Relaxed crystal structures

CuCd2AlSeS3 (Cm), relaxed in r2SCAN:
{"group": "Cm", "cell": {"a": 7.987, "b": 7.906, "c": 6.94, "beta": 124.97}, "sites": [["Cd", "4b", 0, 0.2437, 0], ["Cu", "2a", 0.5064, 0, 0.4791], ["Al", "2a", 0.9888, 0, 0.4898], ["Se", "2a", 0.3546, 0, 0.7088], ["S", "2a", 0.8605, 0, 0.7089], ["S", "4b", 0.3871, 0.2565, 0.2747]]}

CuCd2GaSeS3 (Cm), relaxed in r2SCAN:
{"group": "Cm", "cell": {"a": 7.998, "b": 7.913, "c": 6.967, "beta": 124.92}, "sites": [["Cd", "4b", 0, 0.2431, 0], ["Cu", "2a", 0.5058, 0, 0.4781], ["Ga", "2a", 0.9908, 0, 0.4914], ["Se", "2a", 0.3585, 0, 0.7107], ["S", "2a", 0.8581, 0, 0.7097], ["S", "4b", 0.3863, 0.2538, 0.2726]]}

Cu2CdTiSeS3 (Cm), relaxed in r2SCAN:
{"group": "Cm", "cell": {"a": 7.87, "b": 7.876, "c": 6.632, "beta": 125.84}, "sites": [["Cu", "4b", 0, 0.2371, 0], ["Cd", "2a", 0.498, 0, 0.4816], ["Ti", "2a", 0.9812, 0, 0.4765], ["Se", "2a", 0.3582, 0, 0.7571], ["S", "2a", 0.8955, 0, 0.7527], ["S", "4b", 0.3566, 0.2682, 0.2178]]}
